Relaxed point defects in RbGaSe2 (C2/c)

Each is one defect in a periodic cell, named by the atoms that it adds and removes. Nearby atoms may have rearranged, and its site needn't be the most stable one. Unless it was free, the lattice is the bulk crystal's, which may come from another functional.

One interstitial Ga atom (Ga17Rb16Se32, charge +2, atomic moments summing to 0.7 μB), relaxed in r2SCAN+rVV10:
65
Lattice="0 -10.9304 0 -10.9307 0 0.0029 2.7353 0 -15.8135" pbc="T T T"
Ga -6.246 -8.898 -14.882
Se 2.076 -8.739 -14.653
Se -3.245 -3.583 -14.656
Se -6.177 -6.238 -14.638
Se -0.552 -0.809 -14.615
Rb -2.92 -9.166 -14.211
Rb 1.97 -3.422 -14.199
Rb -5.806 -1.251 -14.223
Rb -0.677 -6.083 -14.114
Ga 0.812 -10.356 -13.163
Ga -4.599 -4.897 -13.145
Ga -1.979 -2.15 -13.131
Ga -7.64 -7.339 -12.974
Se -6.016 -8.895 -12.071
Se -8.67 -0.86 -11.977
Se -0.612 -8.945 -11.881
Se -3.312 -6.414 -11.877
Se -6.173 -3.591 -11.904
Se -3.388 -0.665 -11.888
Se -0.537 -3.463 -11.757
Se 1.962 -5.915 -11.742
Ga -7.424 -10.291 -10.616
Ga -4.728 -2.169 -10.584
Ga 0.741 -7.564 -10.475
Ga -2.041 -4.867 -10.528
Rb -6.097 -6.133 -9.551
Rb -0.693 -0.71 -9.582
Rb -3.424 -8.94 -9.545
Rb -8.763 -3.276 -9.486
Se -6.05 -0.698 -9.164
Se -8.676 -8.866 -9.128
Se -0.732 -6.285 -9.06
Se -3.432 -3.521 -9.076
Se -2.13 -10.231 -6.704
Se -4.93 -7.58 -6.726
Se -7.551 -4.712 -6.706
Se 0.727 -1.912 -6.724
Rb 0.679 -7.5 -6.259
Rb -2.064 -4.757 -6.191
Rb -4.817 -2.001 -6.246
Rb -7.531 -10.233 -6.148
Ga -3.533 -8.875 -5.252
Ga -6.211 -6.133 -5.27
Ga -0.704 -0.624 -5.263
Ga -8.892 -3.302 -5.247
Se -2.063 -7.489 -3.988
Se 0.651 -4.77 -3.985
Se -4.845 -4.645 -3.999
Se -2.192 -1.984 -3.987
Se 0.605 -10.057 -3.916
Se -7.701 -7.44 -3.913
Se -4.851 -10.311 -3.833
Se -7.453 -1.976 -3.842
Ga -3.498 -6.1 -2.676
Ga -0.738 -3.337 -2.672
Ga -6.166 -8.722 -2.637
Ga -9.031 -0.652 -2.639
Rb -10.507 -7.239 -1.816
Rb -2.09 -10.215 -1.721
Rb -7.542 -4.743 -1.733
Rb -4.7 -2.129 -1.665
Se -2.104 -4.736 -1.221
Se -7.618 -10.14 -1.129
Se -4.867 -7.376 -1.129
Se -10.379 -1.962 -1.138

Se in place of one Rb atom (Ga16Rb15Se33, charge +1), loosely relaxed in r2SCAN+rVV10:
64
Lattice="0 -10.9304 0 -10.9307 0 0.0029 2.7353 0 -15.8135" pbc="T T T"
Se 2.113 -8.898 -14.676
Se -3.239 -3.523 -14.633
Se -0.738 -0.673 -14.616
Se -5.642 -6.567 -14.43
Rb -0.54 -6.182 -14.27
Rb 1.83 -3.178 -14.3
Rb -5.965 -0.464 -14.193
Se -3.582 -7.553 -13.594
Ga 0.623 -10.173 -13.23
Ga -4.773 -4.55 -13.177
Ga -2.059 -2.024 -13.116
Ga -7.506 -7.754 -13.025
Se -6.398 -3.284 -12.096
Se -0.894 -8.767 -11.973
Se -8.822 -6.071 -11.953
Se 1.935 -0.76 -11.913
Se -0.555 -3.442 -11.841
Se -3.419 -0.616 -11.767
Se -6.066 -9.053 -11.686
Se -3.709 -6.159 -11.599
Ga 0.686 -7.534 -10.649
Ga -4.868 -2.102 -10.615
Ga -7.657 -10.337 -10.487
Ga -1.924 -4.749 -10.49
Rb -8.835 -3.433 -9.558
Rb -0.636 -0.607 -9.612
Rb -3.386 -8.936 -9.51
Rb -6.46 -6.403 -9.47
Se -3.75 -3.815 -9.24
Se -9.045 -8.946 -9.075
Se -0.626 -6.171 -9.111
Se -6.29 -0.867 -9.094
Se -4.716 -7.485 -6.764
Se 0.644 -2.1 -6.781
Se -2.045 -10.3 -6.732
Se -7.464 -4.76 -6.73
Rb -4.709 -2.085 -6.28
Rb -7.51 -10.257 -6.201
Rb 0.695 -7.532 -6.214
Rb -2.032 -4.782 -6.186
Ga -3.402 -8.886 -5.285
Ga -6.081 -6.138 -5.274
Ga -8.885 -3.416 -5.294
Ga -0.657 -0.723 -5.266
Se -4.759 -10.365 -4.009
Se -10.24 -10.178 -3.962
Se -7.561 -7.508 -4.002
Se -1.918 -7.547 -3.977
Se -10.194 -4.905 -3.969
Se -7.393 -2.06 -4.017
Se -4.733 -4.674 -3.948
Se -2.108 -2.056 -3.911
Ga -6.081 -8.864 -2.69
Ga -3.402 -6.2 -2.659
Ga -0.591 -3.414 -2.655
Ga -8.835 -0.696 -2.67
Rb -7.44 -4.809 -1.753
Rb -2.072 -10.23 -1.72
Rb -10.159 -7.563 -1.704
Rb -4.829 -1.98 -1.689
Se -7.472 -10.215 -1.245
Se -4.744 -7.55 -1.178
Se -1.944 -4.846 -1.232
Se -10.12 -2.108 -1.157

Se in place of one Rb atom (Ga16Rb15Se33, charge -1), relaxed in r2SCAN+rVV10:
64
Lattice="0 -10.9304 0 -10.9307 0 0.0029 2.7353 0 -15.8135" pbc="T T T"
Se -3.981 -7.081 -15.683
Se 2.073 -8.845 -14.639
Se -3.373 -3.356 -14.595
Se -0.53 -0.787 -14.578
Se -6.238 -5.976 -14.503
Rb -0.939 -6.26 -14.121
Rb 2.033 -3.411 -14.117
Rb -5.918 -0.49 -14.1
Ga 0.74 -10.223 -13.152
Ga -7.528 -7.526 -13.101
Ga -4.694 -4.708 -13.093
Ga -2.014 -2.025 -13.109
Se -0.772 -8.886 -11.869
Se -8.787 -0.747 -11.852
Se -6.001 -8.839 -11.826
Se -3.416 -6.229 -11.779
Se 2.013 -6.045 -11.838
Se -0.572 -3.441 -11.802
Se -6.186 -3.322 -11.827
Se -3.344 -0.529 -11.799
Ga -7.473 -10.19 -10.525
Ga 0.677 -7.544 -10.537
Ga -2.061 -4.766 -10.485
Ga -4.696 -2.003 -10.502
Rb -3.372 -8.865 -9.588
Rb -6.144 -6.126 -9.628
Rb -8.828 -3.393 -9.579
Rb -0.614 -0.658 -9.636
Se -8.865 -8.868 -9.039
Se -0.68 -6.169 -9.043
Se -3.384 -3.385 -8.997
Se -6.098 -0.633 -9.047
Se 0.602 -2.161 -6.775
Se -2.023 -10.265 -6.74
Se -4.697 -7.476 -6.732
Se -7.542 -4.869 -6.74
Rb -4.807 -2.126 -6.251
Rb -7.523 -10.276 -6.224
Rb 0.648 -7.565 -6.229
Rb -2.095 -4.861 -6.15
Ga -3.388 -8.899 -5.262
Ga -6.121 -6.184 -5.264
Ga -8.95 -3.499 -5.303
Ga -0.695 -0.76 -5.287
Se -7.456 -2.104 -4.074
Se -4.757 -10.433 -4.046
Se 0.667 -10.216 -3.992
Se -7.577 -7.566 -3.984
Se -2.17 -2.094 -3.955
Se -1.948 -7.596 -3.851
Se 0.648 -4.955 -3.939
Se -4.851 -4.734 -3.848
Ga -6.153 -9.008 -2.717
Ga -8.905 -0.782 -2.703
Ga -3.46 -6.219 -2.593
Ga -0.706 -3.459 -2.63
Rb -1.959 -10.351 -1.654
Rb -7.708 -4.518 -1.687
Rb -4.802 -2.013 -1.603
Rb -9.9 -7.681 -1.518
Se -7.486 -10.412 -1.283
Se -4.643 -7.87 -1.183
Se -2.105 -4.8 -1.158
Se -10.278 -2.072 -1.168

Se in place of one Rb atom (Ga16Rb15Se33, charge -3), relaxed in r2SCAN+rVV10:
64
Lattice="0 -10.9304 0 -10.9307 0 0.0029 2.7353 0 -15.8135" pbc="T T T"
Se 2.068 -8.809 -14.643
Se -6.355 -5.87 -14.603
Se -3.364 -3.372 -14.639
Se -0.428 -0.868 -14.613
Se -3.385 -8.815 -14.46
Rb 2.064 -3.388 -14.181
Rb -5.82 -0.367 -14.154
Rb -0.781 -6.255 -14.096
Ga 0.719 -10.207 -13.182
Ga -7.495 -7.452 -13.156
Ga -4.743 -4.74 -13.179
Ga -1.992 -2.016 -13.158
Se -0.752 -8.853 -11.871
Se -3.382 -6.216 -11.883
Se -6.168 -3.306 -11.868
Se -8.775 -0.708 -11.885
Se -6.018 -8.791 -11.824
Se -8.883 -6.046 -11.772
Se -0.581 -3.413 -11.787
Se -3.327 -0.544 -11.816
Ga -7.478 -10.154 -10.533
Ga 0.696 -7.562 -10.5
Ga -2.1 -4.759 -10.511
Ga -4.682 -2.007 -10.518
Rb -3.369 -8.826 -9.659
Rb -6.07 -6.049 -9.649
Rb -8.802 -3.323 -9.614
Rb -0.585 -0.616 -9.65
Se -0.733 -6.187 -9.056
Se -6.101 -0.623 -9.072
Se -8.887 -8.919 -8.987
Se -3.43 -3.412 -8.981
Se -2.17 -10.368 -6.82
Se -4.86 -7.59 -6.815
Se -7.671 -4.917 -6.813
Se 0.55 -2.192 -6.789
Rb -7.442 -10.196 -6.156
Rb 0.734 -7.456 -6.245
Rb -4.756 -1.961 -6.24
Rb -2.023 -4.775 -6.137
Ga -3.396 -8.858 -5.321
Ga -6.13 -6.121 -5.331
Ga -8.952 -3.495 -5.309
Ga -0.753 -0.743 -5.331
Se 0.632 -10.178 -4.114
Se -1.905 -7.502 -4.111
Se -4.77 -4.62 -4.146
Se -7.455 -2.117 -4.086
Se -7.567 -7.492 -3.96
Se -4.759 -10.296 -3.942
Se -10.237 -4.893 -3.859
Se -2.159 -2.036 -3.9
Ga -8.938 -0.733 -2.797
Ga -6.133 -8.857 -2.566
Ga -3.682 -6.383 -2.579
Ga -0.702 -3.417 -2.548
Rb -2.127 -10.093 -1.688
Rb -7.338 -4.883 -1.683
Rb -4.844 -1.965 -1.656
Rb -10.126 -7.609 -1.641
Se -7.606 -10.348 -1.354
Se -2.121 -4.794 -1.211
Se -10.237 -1.989 -1.184
Se -5.086 -7.792 -0.695

Se in place of one Rb atom (Ga16Rb15Se33, charge -2, atomic moments summing to 0.6 μB), relaxed in r2SCAN+rVV10:
64
Lattice="0 -10.9304 0 -10.9307 0 0.0029 2.7353 0 -15.8135" pbc="T T T"
Se -1.61 -9.91 -14.925
Se 1.936 -8.689 -14.655
Se -6.223 -6.106 -14.579
Se -3.368 -3.618 -14.637
Se -0.226 -1.531 -14.626
Rb -0.908 -6.394 -14.051
Rb 2.225 -3.671 -14.12
Rb -6.018 -0.452 -14.128
Ga 0.324 -10.069 -13.403
Ga -1.975 -2.29 -13.179
Ga -7.581 -7.502 -13.124
Ga -4.791 -4.822 -13.12
Se -3.308 -0.662 -11.988
Se 1.917 -0.607 -12.038
Se -6.083 -8.858 -11.857
Se -6.215 -3.339 -11.882
Se -3.512 -6.301 -11.741
Se 2.013 -6.062 -11.726
Se -0.606 -3.608 -11.723
Se -0.828 -8.836 -11.637
Ga -7.618 -10.216 -10.628
Ga -4.694 -2.021 -10.595
Ga 0.669 -7.539 -10.392
Ga -2.135 -4.863 -10.426
Rb -0.696 -0.718 -9.69
Rb -3.534 -8.992 -9.633
Rb -6.211 -6.122 -9.613
Rb -8.8 -3.217 -9.65
Se -6.157 -0.656 -9.17
Se -8.826 -8.887 -8.972
Se -3.469 -3.397 -9.009
Se -0.753 -6.185 -8.927
Se -4.772 -7.431 -6.777
Se -7.575 -4.709 -6.766
Se 0.619 -2.014 -6.755
Se -2.09 -10.203 -6.746
Rb -4.787 -1.915 -6.271
Rb -7.49 -10.218 -6.189
Rb 0.65 -7.489 -6.232
Rb -2.04 -4.689 -6.164
Ga -3.433 -8.788 -5.278
Ga -6.144 -6.052 -5.32
Ga -8.927 -3.345 -5.276
Ga -0.728 -0.646 -5.272
Se 0.633 -10.096 -3.985
Se -7.632 -7.428 -4.044
Se -1.973 -7.45 -3.951
Se -4.808 -4.537 -4.039
Se -7.452 -1.992 -3.967
Se -4.783 -10.244 -3.948
Se 0.675 -4.797 -3.925
Se -2.182 -1.967 -3.906
Ga -6.158 -8.741 -2.668
Ga -3.485 -6.042 -2.702
Ga -8.923 -0.613 -2.654
Ga -0.695 -3.328 -2.597
Rb -7.495 -4.765 -1.702
Rb -2.059 -10.234 -1.612
Rb -10.234 -7.475 -1.627
Rb -4.975 -1.73 -1.469
Se -7.583 -10.109 -1.254
Se -4.952 -7.243 -1.249
Se -2.075 -4.747 -1.209
Se -10.244 -1.969 -1.134

Se in place of one Ga atom (Ga15Rb16Se33, charge +1), relaxed in r2SCAN+rVV10:
64
Lattice="0 -10.9304 0 -10.9307 0 0.0029 2.7353 0 -15.8135" pbc="T T T"
Se 2.048 -8.883 -14.648
Se -6.13 -6.162 -14.616
Se -3.415 -3.416 -14.648
Se -0.701 -0.665 -14.619
Rb -3.414 -8.886 -14.177
Rb 2.049 -3.42 -14.134
Rb -0.646 -6.113 -14.026
Rb -6.182 -0.715 -14.032
Ga 0.691 -10.228 -13.164
Ga -7.522 -7.537 -13.165
Ga -4.762 -4.769 -13.163
Ga -2.067 -2.061 -13.164
Se -6.044 -8.895 -11.864
Se -0.784 -8.869 -11.861
Se -3.401 -6.249 -11.866
Se -8.87 -6.058 -11.851
Se -6.247 -3.423 -11.854
Se -0.582 -3.405 -11.853
Se 2.042 -0.778 -11.852
Se -3.429 -0.586 -11.862
Ga -2.057 -4.768 -10.555
Ga -7.524 -10.234 -10.549
Ga 0.698 -7.53 -10.549
Ga -4.77 -2.068 -10.548
Rb -3.415 -8.88 -9.587
Rb -6.138 -6.155 -9.645
Rb -8.879 -3.42 -9.575
Rb -0.688 -0.68 -9.639
Se -8.87 -8.878 -9.066
Se -0.677 -6.14 -9.099
Se -3.412 -3.423 -9.071
Se -6.149 -0.684 -9.094
Se -2.111 -10.299 -6.732
Se -4.837 -7.563 -6.733
Se -7.565 -4.847 -6.733
Se 0.679 -2.051 -6.75
Rb 0.649 -7.529 -6.318
Rb -4.804 -2.08 -6.316
Rb -7.548 -10.29 -6.226
Rb -2.001 -4.741 -6.236
Ga -3.382 -8.83 -5.307
Ga -6.098 -6.109 -5.301
Ga -8.891 -3.411 -5.279
Ga -0.684 -0.7 -5.279
Se 0.665 -10.149 -3.968
Se -1.925 -7.51 -3.979
Se -10.237 -4.886 -3.962
Se -4.771 -4.657 -3.978
Se -7.416 -2.064 -3.959
Se -2.161 -2.043 -3.966
Se -4.72 -10.355 -3.948
Se -7.621 -7.458 -3.949
Ga -3.336 -6.073 -2.701
Ga -8.972 -0.77 -2.694
Se -6.126 -8.862 -2.556
Ga -0.672 -3.402 -2.647
Rb -1.967 -10.305 -1.651
Rb -10.298 -7.476 -1.596
Rb -7.57 -4.702 -1.649
Rb -4.744 -2.101 -1.597
Se -2.025 -4.756 -1.183
Se -10.271 -2.071 -1.156
Se -7.67 -10.401 -1.135
Se -4.615 -7.353 -1.119

Rb in place of one Se atom (Ga16Rb17Se31, charge +1), relaxed in r2SCAN+rVV10:
64
Lattice="0 -10.9304 0 -10.9307 0 0.0029 2.7353 0 -15.8135" pbc="T T T"
Rb -2.81 -9.345 -14.65
Se -3.413 -3.786 -14.691
Se -0.553 -0.942 -14.74
Se 1.902 -8.943 -14.602
Se -5.87 -6.857 -14.178
Rb 2.028 -3.47 -14.191
Rb -6.333 -0.645 -14.2
Rb -0.736 -6.181 -14.083
Ga -2.031 -2.318 -13.371
Ga 0.582 -10.356 -13.174
Ga -4.785 -4.957 -13.048
Ga -7.678 -7.974 -12.796
Se -3.377 -0.757 -12.212
Se -8.866 -6.075 -11.901
Se -6.26 -3.43 -11.9
Se -0.525 -3.395 -11.879
Se -0.86 -8.869 -11.836
Se 2.002 -0.775 -11.833
Rb -4.591 -8.896 -11.717
Se -3.309 -6.098 -11.546
Ga -7.697 -9.851 -10.925
Ga -4.806 -1.932 -10.692
Ga 0.639 -7.399 -10.55
Ga -1.989 -4.518 -10.385
Rb -8.862 -3.335 -9.568
Rb -0.789 -0.657 -9.643
Rb -6.257 -6.071 -9.512
Se -5.99 -0.153 -9.493
Se -8.955 -8.8 -9.114
Se -3.407 -3.093 -9.06
Rb -2.694 -8.289 -8.988
Se -0.462 -5.829 -9.007
Se -4.968 -7.637 -6.715
Se -7.601 -4.767 -6.721
Se 0.595 -2.055 -6.749
Se -2.212 -10.383 -6.642
Rb -7.575 -10.252 -6.26
Rb -4.908 -1.919 -6.296
Rb 0.674 -7.47 -6.217
Rb -2.071 -4.659 -6.181
Ga -6.233 -6.161 -5.269
Ga -8.978 -3.398 -5.258
Ga -3.542 -8.922 -5.207
Ga -0.724 -0.721 -5.223
Se -4.832 -4.655 -4.066
Se 0.622 -10.14 -3.967
Se -7.728 -7.494 -3.962
Se -2.024 -7.527 -4.002
Se -7.479 -2.056 -3.968
Se 0.62 -4.886 -3.943
Se -2.216 -2.048 -3.908
Se -4.872 -10.358 -3.837
Ga -3.482 -6.121 -2.73
Ga -8.958 -0.705 -2.67
Ga -6.246 -8.818 -2.645
Ga -0.736 -3.415 -2.631
Rb -2.035 -10.279 -1.74
Rb -7.616 -4.825 -1.735
Rb -4.858 -2.179 -1.676
Rb -10.302 -7.493 -1.521
Se -7.662 -10.196 -1.204
Se -4.932 -7.338 -1.24
Se -2.108 -4.817 -1.203
Se -10.274 -2.082 -1.165

Rb in place of one Se atom (Ga16Rb17Se31, charge +3), relaxed in r2SCAN+rVV10:
64
Lattice="0 -10.9304 0 -10.9307 0 0.0029 2.7353 0 -15.8135" pbc="T T T"
Se -6.092 -6.211 -14.572
Se -3.382 -3.358 -14.629
Se -0.447 -0.871 -14.63
Se 2.435 -9.237 -14.52
Rb 2.275 -3.805 -14.428
Rb -5.792 -0.87 -14.356
Rb -3.599 -8.705 -14.264
Rb -0.871 -5.842 -14.222
Ga 0.286 -9.752 -13.792
Ga -4.787 -4.692 -13.171
Ga -7.456 -7.534 -13.075
Ga -2.058 -2.004 -13.117
Se -0.868 -8.818 -12.045
Se -8.875 -6.094 -11.863
Se -3.411 -6.135 -11.866
Se -6.321 -3.31 -11.899
Rb -8.862 -0.97 -11.891
Se -3.415 -0.486 -11.853
Se -0.501 -3.327 -11.837
Se -5.954 -8.873 -11.703
Ga 0.63 -7.515 -10.644
Ga -4.769 -2.007 -10.598
Ga -2.036 -4.7 -10.55
Ga -7.116 -9.766 -9.939
Rb -3.224 -8.701 -9.474
Rb -5.96 -5.851 -9.525
Rb -1.007 -0.873 -9.386
Rb -9.096 -3.789 -9.312
Se -9.252 -9.216 -9.206
Se -0.735 -6.209 -9.137
Se -3.442 -3.365 -9.094
Se -6.389 -0.883 -9.091
Se -4.919 -7.606 -6.772
Se -2.06 -10.221 -6.727
Se -7.501 -4.778 -6.669
Se 0.759 -1.98 -6.728
Rb 0.762 -7.477 -6.214
Rb -2.047 -4.771 -6.158
Rb -4.83 -2.069 -6.181
Rb -7.538 -10.263 -6.072
Ga -3.473 -8.881 -5.283
Ga -0.663 -0.654 -5.271
Ga -6.158 -6.193 -5.232
Ga -8.882 -3.383 -5.219
Se -4.776 -10.367 -3.952
Se 0.673 -10.106 -3.962
Se -1.96 -7.518 -4.044
Se -2.147 -2.036 -4.017
Se -7.598 -7.498 -3.859
Se -10.238 -4.861 -3.933
Se -4.789 -4.731 -3.947
Se -7.426 -2.054 -3.874
Ga -3.407 -6.203 -2.682
Ga -0.681 -3.367 -2.683
Ga -6.084 -8.873 -2.631
Ga -8.919 -0.653 -2.643
Rb -2.024 -10.26 -1.82
Rb -10.319 -7.494 -1.683
Rb -7.507 -4.778 -1.719
Rb -4.736 -2.061 -1.719
Se -2.073 -4.769 -1.253
Se -7.526 -10.198 -1.202
Se -10.342 -1.955 -1.164
Se -4.628 -7.621 -1.13

Rb in place of one Se atom (Ga16Rb17Se31, charge -1), loosely relaxed in r2SCAN+rVV10:
64
Lattice="0 -10.9304 0 -10.9307 0 0.0029 2.7353 0 -15.8135" pbc="T T T"
Se 1.752 -8.232 -14.847
Rb -8.341 -4.699 -14.769
Se -3.286 -3.5 -14.606
Se -0.924 -0.388 -14.582
Se -5.721 -6.45 -14.502
Rb -5.58 -0.939 -14.273
Rb -3.366 -8.873 -13.957
Rb -0.806 -6.035 -13.968
Rb 1.964 -1.726 -13.568
Ga -7.531 -7.667 -13.188
Ga -2.002 -1.982 -13.174
Ga -4.677 -4.773 -13.06
Ga 0.788 -9.821 -12.864
Se -6.36 -9.346 -12.041
Se -6.265 -3.35 -11.926
Se -0.475 -3.297 -11.853
Se -8.762 -6.064 -11.796
Se -3.386 -0.639 -11.761
Se -0.97 -8.567 -11.592
Se -3.377 -6.155 -11.625
Ga -8.141 -10.783 -10.788
Ga 0.727 -7.424 -10.386
Ga -1.944 -4.641 -10.424
Ga -4.814 -2.041 -10.427
Rb -3.812 -9.092 -9.574
Rb -6.253 -6.322 -9.624
Rb -0.579 -0.496 -9.628
Rb -8.731 -3.269 -9.539
Se -8.866 -8.89 -9.052
Se -0.401 -5.775 -8.968
Se -3.377 -3.36 -8.993
Se -6.139 -0.732 -8.979
Se -2.013 -10.141 -6.721
Se -4.699 -7.408 -6.749
Se -7.623 -4.796 -6.695
Se 0.62 -2.085 -6.689
Rb 0.639 -7.518 -6.277
Rb -7.571 -10.313 -6.234
Rb -4.829 -2.064 -6.227
Rb -2.046 -4.747 -6.144
Ga -3.397 -8.793 -5.251
Ga -6.147 -6.121 -5.311
Ga -0.704 -0.651 -5.27
Ga -8.966 -3.435 -5.189
Se -4.78 -10.3 -4.005
Se -7.601 -7.52 -4.029
Se -4.844 -4.652 -3.965
Se 0.655 -10.154 -3.916
Se -1.949 -7.464 -3.863
Se -7.481 -2.096 -3.863
Se -2.195 -1.944 -3.934
Se 0.631 -4.859 -3.775
Ga -6.126 -8.839 -2.683
Ga -3.5 -6.12 -2.633
Ga -0.782 -3.321 -2.596
Ga -8.938 -0.695 -2.591
Rb -9.995 -7.68 -1.656
Rb -7.389 -4.887 -1.657
Rb -2.136 -10.142 -1.606
Rb -4.836 -1.916 -1.604
Se -7.502 -10.216 -1.215
Se -2.396 -4.5 -1.21
Se -4.828 -7.495 -1.149
Se -10.361 -1.971 -1.051

Rb in place of one Se atom (Ga16Rb17Se31, charge +2, atomic moments summing to 0.6 μB), relaxed in r2SCAN+rVV10:
64
Lattice="0 -10.9304 0 -10.9307 0 0.0029 2.7353 0 -15.8135" pbc="T T T"
Se 2.437 -9.225 -14.566
Se -6.116 -6.173 -14.566
Se -3.406 -3.363 -14.621
Se -0.44 -0.874 -14.626
Rb 2.183 -3.706 -14.353
Rb -5.843 -0.842 -14.315
Rb -3.57 -8.708 -14.204
Rb -0.868 -5.868 -14.186
Ga 0.004 -9.41 -14.144
Ga -4.805 -4.686 -13.162
Ga -2.034 -1.976 -13.17
Ga -7.512 -7.556 -13.137
Rb 1.879 -0.586 -11.984
Se -3.402 -6.128 -11.858
Se 2.027 -6.11 -11.88
Se -6.338 -3.288 -11.886
Se -3.419 -0.497 -11.862
Se -0.707 -9.088 -11.824
Se -0.505 -3.299 -11.835
Se -5.989 -8.889 -11.737
Ga 0.634 -7.544 -10.611
Ga -4.768 -2.002 -10.597
Ga -2.011 -4.693 -10.544
Ga -7.039 -9.719 -9.871
Rb -5.998 -5.898 -9.572
Rb -3.17 -8.661 -9.52
Rb -9.004 -3.691 -9.399
Rb -1.002 -0.88 -9.402
Se -9.115 -9.085 -9.056
Se -0.675 -6.144 -9.109
Se -3.452 -3.38 -9.093
Se -6.347 -0.869 -9.065
Se -4.907 -7.636 -6.787
Se -2.059 -10.26 -6.722
Se -7.51 -4.811 -6.687
Se 0.737 -2.029 -6.733
Rb 0.748 -7.48 -6.193
Rb -2.038 -4.783 -6.168
Rb -4.809 -2.085 -6.183
Rb -7.539 -10.286 -6.058
Ga -3.471 -8.913 -5.288
Ga -6.155 -6.223 -5.251
Ga -0.662 -0.696 -5.263
Ga -8.88 -3.413 -5.232
Se 0.677 -10.147 -3.952
Se -1.96 -7.549 -4.045
Se -4.789 -4.752 -3.965
Se -2.144 -2.066 -3.989
Se -4.767 -10.395 -3.948
Se -7.599 -7.525 -3.872
Se -10.232 -4.887 -3.933
Se -7.413 -2.087 -3.895
Ga -3.409 -6.223 -2.69
Ga -0.671 -3.402 -2.665
Ga -6.09 -8.905 -2.638
Ga -8.901 -0.696 -2.641
Rb -2.007 -10.286 -1.791
Rb -10.303 -7.51 -1.653
Rb -7.504 -4.797 -1.706
Rb -4.735 -2.079 -1.674
Se -7.504 -10.244 -1.2
Se -4.666 -7.613 -1.153
Se -2.056 -4.817 -1.246
Se -10.298 -2.015 -1.16

Ga in place of one Se atom (Ga17Rb16Se31, charge +1), loosely relaxed in r2SCAN+rVV10:
64
Lattice="0 -10.9304 0 -10.9307 0 0.0029 2.7353 0 -15.8135" pbc="T T T"
Se 1.598 -8.443 -14.932
Se -6.354 -5.778 -14.801
Se -3.356 -3.437 -14.614
Se -0.695 -0.651 -14.595
Rb -5.824 -0.976 -14.321
Rb -3.373 -8.926 -14.216
Rb 1.961 -3.243 -14.16
Rb -0.768 -6.024 -14.113
Ga -7.501 -7.545 -13.708
Ga 0.688 -10.024 -13.311
Ga -4.838 -4.744 -13.195
Ga -2.071 -2.013 -13.129
Se -8.436 -0.223 -12.21
Ga -6.707 -8.857 -11.857
Se -0.803 -8.855 -11.87
Se -3.534 -6.304 -11.909
Se -6.302 -3.4 -11.87
Se -0.591 -3.421 -11.851
Se -3.501 -0.55 -11.811
Se -8.389 -6.66 -11.491
Ga -2.088 -4.835 -10.592
Ga -4.822 -2.087 -10.528
Ga 0.696 -7.736 -10.403
Ga -7.494 -10.218 -10.041
Rb -8.948 -3.609 -9.58
Rb -0.745 -0.778 -9.618
Rb -3.382 -8.879 -9.519
Rb -5.831 -5.835 -9.384
Se -0.7 -6.186 -9.124
Se -3.365 -3.411 -9.099
Se -6.313 -1.02 -8.927
Se -9.298 -9.302 -8.786
Se 0.726 -2.082 -6.771
Se -2.071 -10.29 -6.735
Se -4.797 -7.595 -6.727
Se -7.503 -4.788 -6.694
Rb 0.721 -7.415 -6.185
Rb -1.976 -4.788 -6.18
Rb -4.716 -2.043 -6.169
Rb -7.43 -10.258 -6.078
Ga -6.101 -6.168 -5.264
Ga -0.636 -0.715 -5.315
Ga -3.407 -8.914 -5.242
Ga -8.863 -3.39 -5.243
Se -10.232 -10.149 -4.016
Se -1.941 -7.539 -3.951
Se -4.724 -4.698 -3.987
Se -2.106 -2.064 -3.992
Se -4.738 -10.36 -3.878
Se -7.571 -7.502 -3.949
Se -10.194 -4.856 -3.904
Se -7.396 -2.051 -3.907
Ga -8.9 -0.669 -2.658
Ga -6.101 -8.847 -2.63
Ga -3.396 -6.167 -2.635
Ga -0.655 -3.394 -2.637
Rb -1.986 -10.334 -1.774
Rb -10.188 -7.526 -1.764
Rb -7.405 -4.794 -1.764
Rb -4.697 -2.095 -1.659
Se -7.557 -10.177 -1.202
Se -2.027 -4.774 -1.185
Se -10.287 -1.979 -1.166
Se -4.782 -7.475 -1.14

Ga in place of one Se atom (Ga17Rb16Se31, charge +3), relaxed in r2SCAN+rVV10:
64
Lattice="0 -10.9304 0 -10.9307 0 0.0029 2.7353 0 -15.8135" pbc="T T T"
Se 1.968 -9.041 -14.766
Se -3.274 -3.344 -14.76
Se -0.801 -0.574 -14.616
Rb 1.635 -3.012 -14.416
Rb -3.295 -9.018 -14.27
Rb -0.697 -6.131 -14.279
Rb -6.148 -0.668 -14.274
Ga -6.7 -5.596 -13.311
Ga 0.627 -10.286 -13.126
Ga -2.021 -2.003 -13.129
Ga -7.892 -8.018 -13.012
Ga -4.287 -4.415 -13.002
Se 2.012 -6.067 -12.073
Se -6.229 -3.379 -12.052
Se -6.027 -8.912 -11.959
Se -3.375 -6.273 -11.946
Se -0.758 -8.814 -11.842
Se -0.585 -3.409 -11.841
Se 2.047 -0.78 -11.838
Se -3.48 -0.609 -11.843
Ga -7.511 -10.261 -10.538
Ga -2.033 -4.775 -10.537
Ga 0.646 -7.549 -10.423
Ga -4.736 -2.013 -10.416
Rb -3.414 -8.901 -9.477
Rb -6.132 -6.159 -9.526
Rb -8.863 -3.436 -9.496
Rb -0.697 -0.68 -9.549
Se -8.717 -8.746 -9.101
Se -0.633 -6.071 -9.071
Se -3.536 -3.57 -9.089
Se -6.208 -0.717 -9.069
Se -4.748 -7.491 -6.768
Se 0.688 -2.037 -6.771
Se -2.043 -10.277 -6.719
Se -7.449 -4.749 -6.744
Rb 0.649 -7.598 -6.218
Rb -4.728 -2.042 -6.209
Rb -7.554 -10.26 -6.137
Rb -2.045 -4.784 -6.131
Ga -3.423 -8.867 -5.289
Ga -6.104 -6.146 -5.277
Ga -8.871 -3.4 -5.308
Ga -0.658 -0.718 -5.256
Se -4.795 -10.339 -4.006
Se -7.612 -7.495 -4.005
Se -1.946 -7.543 -3.964
Se -10.199 -4.92 -4.034
Se -7.393 -2.058 -3.993
Se 0.661 -10.183 -3.907
Se -4.762 -4.676 -3.947
Se -2.11 -2.074 -3.926
Ga -6.141 -8.854 -2.708
Ga -3.42 -6.18 -2.671
Ga -0.599 -3.459 -2.7
Ga -8.873 -0.737 -2.663
Rb -2.13 -10.242 -1.837
Rb -7.498 -4.79 -1.816
Rb -4.79 -1.987 -1.792
Rb -10.226 -7.514 -1.738
Se -7.525 -10.22 -1.235
Se -4.82 -7.5 -1.19
Se -1.939 -4.877 -1.232
Se -10.116 -2.201 -1.174
